Relaxed surfaces of ScZr2N3 (P-3m1)

Miller indices refer to the conventional cell with roughly a = 3.2 Å, c = 7.9 Å. A slab's termination, or an adsorbate's site, needn't be the most stable one. Unless it was free, the lattice is the bulk crystal's, which may come from another functional.

A (10-12) slab (15 N, 5 Sc and 10 Zr atoms), relaxed in r2SCAN+rVV10:
30
Lattice="3.2141 0 0 0 9.653 0 0 0 24.1144" pbc="T T F"
N 0 3.252 7.433
N 0 6.433 7.54
N 0 9.649 7.505
Zr 1.607 1.626 7.607
Zr 1.607 4.847 7.614
Sc 1.607 8.042 7.595
Zr 0 0.013 9.794
N 1.607 1.612 9.757
Zr 0 3.214 9.794
N 1.607 4.861 9.756
Sc 0 6.457 9.82
N 1.607 8.038 9.768
Zr 1.607 1.636 12.018
N 0 6.421 12.031
N 0 0.011 12.057
N 0 3.253 12.084
Sc 1.607 4.837 12.057
Zr 1.607 8.038 12.096
Zr 0 0.008 14.321
N 1.607 1.637 14.346
Sc 0 3.217 14.295
Zr 0 6.461 14.32
N 1.607 4.813 14.359
N 1.607 8.063 14.358
Sc 1.607 1.632 16.519
Zr 1.607 4.827 16.501
Zr 1.607 8.049 16.507
N 0 0.025 16.61
N 0 3.242 16.575
N 0 6.422 16.681

A (10-13) slab (36 N, 12 Sc and 24 Zr atoms), relaxed in r2SCAN+rVV10:
72
Lattice="6.4282 0 0 1.6071 11.4856 0 0 0 26.4668" pbc="T T F"
Sc 6.418 0.386 7.536
N 1.483 1.73 7.865
N 4.939 1.742 7.858
Zr 3.213 3.13 8.215
Zr 6.427 3.299 8.287
N 1.63 4.803 8.405
N 4.797 4.804 8.409
Zr 3.211 6.298 8.893
Zr 6.433 6.336 8.911
N 4.823 7.874 9.142
N 1.602 7.851 9.156
Sc 3.233 9.385 9.477
Sc 6.404 9.394 9.469
N 1.606 11.02 9.555
N 4.818 10.967 9.793
Zr 1.648 1.072 9.986
Zr 4.783 1.064 10.007
N 3.216 2.697 10.313
N 6.432 2.705 10.347
Zr 1.611 4.292 10.707
Zr 4.817 4.292 10.708
N 3.215 5.894 11.007
N 6.425 5.898 11.017
Sc 1.608 7.448 11.374
Sc 4.819 7.441 11.38
N 3.21 9.001 11.628
N 6.431 9.007 11.631
Zr 1.608 10.61 11.927
Zr 4.819 10.585 11.999
N 1.602 0.673 12.271
N 4.824 0.686 12.253
Zr 3.209 2.252 12.537
Zr 6.433 2.275 12.568
N 1.608 3.841 12.935
N 4.822 3.843 12.932
Sc 3.214 5.409 13.229
Sc 6.428 5.42 13.237
N 1.606 6.988 13.532
N 4.821 6.986 13.534
Zr 3.21 8.554 13.899
Zr 6.434 8.576 13.93
N 4.819 10.143 14.213
N 1.612 10.156 14.195
Zr 1.607 0.219 14.54
Zr 4.824 0.244 14.468
N 3.211 1.822 14.836
N 6.432 1.828 14.838
Sc 1.606 3.381 15.093
Sc 4.823 3.388 15.086
N 3.217 4.931 15.45
N 6.427 4.935 15.46
Zr 1.603 6.537 15.759
Zr 4.825 6.537 15.759
N 3.21 8.124 16.12
N 6.426 8.132 16.154
Zr 1.566 9.757 16.481
Zr 4.859 9.765 16.46
N 6.432 11.347 16.674
N 3.215 11.294 16.912
Sc 3.238 1.435 16.998
Sc 6.409 1.444 16.99
N 1.612 2.978 17.311
N 4.819 2.955 17.325
Zr 3.209 4.493 17.556
Zr 6.432 4.531 17.574
N 1.584 6.025 18.062
N 4.845 6.025 18.058
Zr 3.215 7.53 18.18
Zr 6.429 7.699 18.252
N 1.731 9.099 18.601
N 4.704 9.086 18.609
Sc 3.224 10.443 18.931

A (10-13) slab (18 N, 6 Sc and 12 Zr atoms), relaxed in r2SCAN+rVV10 with the first 14 atoms held:
36
Lattice="3.2141 0 0 1.6071 11.4856 0 0 0 26.1599" pbc="T T F"
N 3.214 5.872 11.015
Sc 1.607 7.438 11.322
N 3.214 9.004 11.629
Zr 1.607 10.588 11.955
N 1.607 0.684 12.278
Zr 3.214 2.265 12.601
N 1.607 3.848 12.927
Sc 3.214 5.414 13.233
N 1.607 6.98 13.54
Zr 3.214 8.564 13.866
N 1.607 10.145 14.189
Zr 1.607 0.241 14.512
N 3.214 1.825 14.838
Sc 1.607 3.391 15.145
Sc 3.214 0.197 7.6
N 1.607 1.604 7.818
Zr 3.214 3.209 8.267
N 1.607 4.786 8.387
Zr 3.214 6.275 8.879
N 1.607 7.832 9.144
Sc 3.214 9.363 9.414
N 1.607 11.015 9.647
Zr 1.607 1.106 10.075
N 3.214 2.701 10.38
Zr 1.607 4.278 10.697
N 3.214 4.93 15.475
Zr 1.607 6.531 15.752
N 3.214 8.144 16.161
Zr 1.607 9.774 16.615
N 3.214 11.349 16.704
Sc 3.214 1.417 16.985
N 1.607 2.944 17.358
Zr 3.214 4.486 17.579
N 1.607 5.975 18.033
Zr 3.214 7.652 18.276
N 1.607 8.931 18.499

A (10-11) slab (30 N, 10 Sc and 20 Zr atoms), relaxed in r2SCAN+rVV10:
60
Lattice="6.4282 0 0 1.6071 8.3628 0 0 0 28.1239" pbc="T T F"
Sc 1.608 8.042 7.623
N 3.095 6.696 8.044
N 6.547 6.699 8.04
Zr 4.828 5.396 8.439
Zr 1.604 5.211 8.552
N 3.24 3.72 8.762
N 6.394 3.769 8.807
Zr 1.629 2.206 9.294
Zr 4.803 2.252 9.265
N 6.429 0.572 9.589
N 3.211 0.691 9.756
Sc 3.246 7.495 10.112
Sc 6.395 7.502 10.107
N 4.822 5.924 10.513
N 1.603 5.89 10.578
Zr 3.222 4.329 11.038
Zr 6.418 4.338 11.038
N 1.602 2.777 11.405
N 4.826 2.774 11.393
Zr 6.427 1.233 11.838
Zr 3.217 1.259 11.881
N 3.217 8.057 12.318
N 6.425 8.061 12.321
Sc 1.607 6.503 12.747
Sc 4.82 6.514 12.749
N 3.213 4.994 13.218
N 6.428 4.993 13.209
Zr 1.61 3.424 13.606
Zr 4.816 3.423 13.602
N 6.429 1.87 14.045
N 3.214 1.86 14.078
Zr 1.604 0.307 14.518
Zr 4.826 0.307 14.522
N 1.608 7.1 14.906
N 4.821 7.1 14.915
Sc 3.214 5.59 15.377
Sc 6.429 5.58 15.375
N 1.604 4.037 15.806
N 4.825 4.032 15.803
Zr 6.425 2.472 16.243
Zr 3.216 2.497 16.286
N 1.612 0.953 16.719
N 4.816 0.957 16.731
Zr 1.599 7.764 17.086
Zr 4.831 7.755 17.086
N 3.218 6.203 17.546
N 6.427 6.169 17.611
Sc 1.575 4.598 18.012
Sc 4.855 4.591 18.016
N 6.431 3.039 18.368
N 3.213 3.158 18.535
Zr 1.585 1.525 18.829
Zr 4.839 1.479 18.859
N 4.856 8.324 19.317
N 6.402 0.011 19.362
Zr 3.217 6.883 19.572
Zr 6.422 6.697 19.685
N 1.727 5.397 20.08
N 4.703 5.395 20.084
Sc 3.213 4.052 20.501

A (10-11) slab (15 N, 5 Sc and 10 Zr atoms), relaxed in r2SCAN+rVV10 with the first 12 atoms held:
30
Lattice="3.2141 0 0 1.6071 8.3628 0 0 0 27.6886" pbc="T T F"
Sc 1.607 6.51 11.437
N 3.214 4.977 11.88
Zr 1.607 3.419 12.314
N 3.214 1.865 12.75
Zr 1.607 0.311 13.185
N 1.607 7.116 13.619
Sc 3.214 5.583 14.062
N 1.607 4.05 14.505
Zr 3.214 2.493 14.939
N 1.607 0.939 15.374
Zr 1.607 7.747 15.81
N 3.214 6.19 16.244
N 3.214 3.428 7.681
Zr 1.607 2.173 7.993
N 3.214 0.551 8.431
Sc 3.214 7.476 8.898
N 1.607 5.93 9.298
Zr 3.214 4.427 9.494
N 1.607 2.82 10.059
Zr 3.214 1.23 10.604
N 3.214 8.032 10.985
Sc 1.607 4.647 16.649
N 3.214 3.126 17.104
Zr 1.607 1.532 17.553
N 1.607 8.337 18.014
Zr 3.214 6.711 18.47
N 1.607 5.241 18.816
Sc 3.214 3.707 19.188
N 1.607 2.219 19.735
Zr 3.214 0.754 20.048
